Relaxed structures: F-43m ZnS(110) on Pnnm PtO2(110)

3 cells of ZnS(110) on 3 of PtO2(110), with [1-1-2] along [1-10]; the film is strained by +1.7% and −3.0% in the plane and +0.8% along its normal. The learned potential PET-MAD placed the film on the substrate, for up to three pairs of terminations. DFT then relaxed up to 6 Å on each side of the interface, with the rest of the substrate held and the rest of the film rigid, and the same atoms of each slab alone.

The interface (84 O, 42 Pt, 30 S and 30 Zn atoms), relaxed in r2SCAN+rVV10:
186
Lattice="0 6.3826 0 -9.463 0 0 0 0 53.76" pbc="T T F"
O -6.312 3.169 6.758
O -3.157 3.169 6.758
O -0.003 3.169 6.758
O -7.887 5.237 7.679
O -4.733 5.237 7.679
O -1.579 5.237 7.679
Pt -6.312 0.066 7.955
Pt -3.157 0.066 7.955
Pt -0.003 0.066 7.955
O -7.889 1.287 7.964
O -4.735 1.287 7.964
O -1.58 1.287 7.964
Pt -7.889 3.268 7.956
Pt -4.735 3.268 7.956
Pt -1.58 3.268 7.956
O -6.311 3.429 9.212
O -3.157 3.429 9.212
O -0.003 3.429 9.212
O -6.309 6.037 9.95
O -3.154 6.037 9.95
O 0 6.037 9.95
O -7.886 1.908 10.845
O -4.732 1.908 10.845
O -1.578 1.908 10.845
Pt -6.309 3.126 11.166
Pt -3.155 3.126 11.166
Pt -0.001 3.126 11.166
Pt -7.886 6.321 11.167
Pt -4.732 6.321 11.167
Pt -1.578 6.321 11.167
O -7.887 4.341 11.474
O -4.733 4.341 11.474
O -1.579 4.341 11.474
O -6.309 0.242 12.379
O -3.154 0.242 12.379
O 0 0.242 12.379
O -6.309 2.8 13.148
O -3.154 2.8 13.148
O 0 2.8 13.148
O -7.886 5.104 14.04
O -4.731 5.104 14.04
O -1.577 5.104 14.04
Pt -7.886 3.125 14.359
Pt -4.731 3.125 14.359
Pt -1.577 3.125 14.359
Pt -6.309 6.316 14.359
Pt -3.154 6.316 14.359
Pt 0 6.316 14.359
O -7.886 1.146 14.678
O -4.731 1.146 14.678
O -1.577 1.146 14.678
O -6.309 3.45 15.57
O -3.154 3.45 15.57
O 0 3.45 15.57
O -6.309 6.008 16.339
O -3.154 6.008 16.339
O 0 6.008 16.339
O -7.886 1.929 17.231
O -4.731 1.929 17.231
O -1.577 1.929 17.231
Pt -6.309 3.142 17.55
Pt -3.154 3.142 17.55
Pt 0 3.142 17.55
Pt -7.886 6.333 17.55
Pt -4.731 6.333 17.55
Pt -1.577 6.333 17.55
O -7.886 4.354 17.869
O -4.731 4.354 17.869
O -1.577 4.354 17.869
O -6.309 0.276 18.761
O -3.154 0.276 18.761
O 0 0.276 18.761
O -6.309 2.833 19.53
O -3.154 2.833 19.53
O 0 2.833 19.53
O -7.886 5.137 20.423
O -4.731 5.137 20.423
O -1.577 5.137 20.423
Pt -7.886 3.158 20.741
Pt -4.731 3.158 20.741
Pt -1.577 3.158 20.741
Pt -6.309 6.349 20.741
Pt -3.154 6.349 20.741
Pt 0 6.349 20.741
O -7.886 1.179 21.06
O -4.731 1.179 21.06
O -1.577 1.179 21.06
O -6.309 3.483 21.953
O -3.154 3.483 21.953
O 0 3.483 21.953
O -6.309 6.041 22.722
O -3.154 6.041 22.722
O 0 6.041 22.722
O -7.889 1.945 23.613
O -4.728 1.939 23.632
O -1.57 1.946 23.623
Pt -9.456 3.157 23.931
Pt -6.315 3.156 23.919
Pt -3.146 3.164 23.911
Pt -4.73 6.337 23.945
Pt -7.896 6.354 23.921
Pt -1.567 6.351 23.929
O -7.885 4.373 24.234
O -4.733 4.361 24.238
O -1.569 4.373 24.243
O 0 0.213 25.097
O -6.323 0.248 25.162
O -3.142 0.213 25.184
O -9.437 2.818 25.911
O -6.323 2.816 25.897
O -3.144 2.875 25.868
O -4.722 5.105 26.822
O -7.918 5.03 26.859
O -1.587 5.141 26.882
Pt -7.844 3.05 27.145
Pt -4.735 3.145 27.077
Pt -1.59 3.15 27.064
Pt -6.345 6.214 27.155
Pt -3.164 6.362 27.233
Pt -0.009 6.28 27.267
O -4.793 1.159 27.403
O -7.871 1.088 27.544
O -1.572 1.178 27.494
O -3.158 3.492 28.267
O -0.027 3.007 28.396
O -6.239 3.103 28.411
Zn -5.709 1.524 29.545
S -6.622 5.788 29.547
Zn -8.971 5.826 29.609
S -3.404 0.598 29.657
S -0.338 3.572 29.924
Zn -2.667 2.759 29.96
Zn -5.727 4.548 31.363
Zn -8.785 2.3 31.627
S -6.496 2.374 31.584
S -3.421 4.14 31.64
Zn -2.502 6.251 31.627
S -0.21 0.18 31.662
S -6.478 5.455 33.428
S -3.362 1.063 33.456
Zn -5.692 1.243 33.452
S -0.217 3.331 33.505
Zn -8.787 5.468 33.504
Zn -2.554 3.218 33.559
Zn -2.539 0.131 35.395
S -0.202 0.1 35.396
S -6.511 2.227 35.396
Zn -8.847 2.259 35.395
Zn -5.693 4.386 35.395
S -3.357 4.355 35.396
Zn -5.693 1.195 37.309
S -3.357 1.163 37.31
Zn -2.539 3.322 37.309
S -0.202 3.291 37.31
Zn -8.847 5.45 37.309
S -6.511 5.418 37.31
Zn -2.539 0.131 39.224
S -0.202 0.1 39.224
S -6.511 2.227 39.224
Zn -8.847 2.259 39.224
Zn -5.693 4.386 39.224
S -3.357 4.355 39.224
Zn -5.693 1.195 41.138
S -3.357 1.163 41.138
Zn -2.539 3.322 41.138
S -0.202 3.291 41.138
Zn -8.847 5.45 41.138
S -6.511 5.418 41.138
Zn -2.528 0.124 43.023
Zn -8.837 2.252 43.023
Zn -5.682 4.379 43.023
S -0.19 0.087 43.071
S -6.498 2.214 43.071
S -3.344 4.342 43.071
S -3.36 1.161 44.94
S -0.205 3.289 44.94
S -6.514 5.416 44.94
Zn -5.703 1.196 45.043
Zn -2.548 3.323 45.043
Zn -8.857 5.451 45.043
Zn -8.608 1.959 46.44
Zn -5.454 4.087 46.44
Zn -2.299 6.214 46.44
S -0.135 0.027 47.005
S -6.444 2.154 47.005
S -3.289 4.282 47.005

The strained slab of F-43m ZnS(110) alone (30 S and 30 Zn atoms), relaxed in r2SCAN+rVV10:
60
Lattice="0 6.3826 0 -9.463 0 0 0 0 30.72" pbc="T T F"
S -3.284 1.085 6.622
S -0.129 3.212 6.622
S -6.437 5.339 6.621
Zn -5.447 0.888 7.186
Zn -2.292 3.016 7.186
Zn -8.6 5.143 7.187
Zn -2.541 0.125 8.584
Zn -8.85 2.252 8.584
Zn -5.695 4.38 8.584
S -0.199 0.09 8.69
S -6.509 2.218 8.69
S -3.354 4.346 8.69
S -3.341 1.141 10.559
Zn -5.677 1.177 10.603
Zn -2.522 3.305 10.603
S -0.186 3.268 10.559
Zn -8.831 5.431 10.604
S -6.495 5.395 10.559
Zn -2.537 0.12 12.489
S -0.201 0.089 12.49
Zn -8.846 2.248 12.489
S -6.509 2.216 12.49
S -3.355 4.344 12.49
Zn -5.691 4.375 12.489
Zn -5.691 1.184 14.403
S -3.355 1.153 14.404
Zn -2.537 3.311 14.403
S -0.201 3.28 14.404
Zn -8.846 5.439 14.403
S -6.509 5.407 14.404
Zn -2.537 0.12 16.317
S -0.201 0.089 16.318
Zn -8.846 2.248 16.317
S -6.509 2.216 16.318
S -3.355 4.344 16.318
Zn -5.691 4.375 16.317
Zn -5.691 1.184 18.232
S -3.355 1.153 18.232
Zn -2.537 3.311 18.232
S -0.201 3.28 18.232
Zn -8.846 5.439 18.232
S -6.509 5.407 18.232
Zn -2.526 0.113 20.116
Zn -8.835 2.241 20.116
Zn -5.681 4.368 20.116
S -0.188 0.076 20.165
S -6.497 2.204 20.165
S -3.343 4.331 20.165
S -3.358 1.15 22.034
S -0.204 3.278 22.034
S -6.513 5.405 22.034
Zn -5.701 1.185 22.137
Zn -2.547 3.312 22.137
Zn -8.855 5.44 22.137
Zn -8.606 1.948 23.534
Zn -5.452 4.076 23.534
Zn -2.298 6.203 23.534
S -0.134 0.016 24.099
S -6.442 2.143 24.099
S -3.288 4.271 24.099
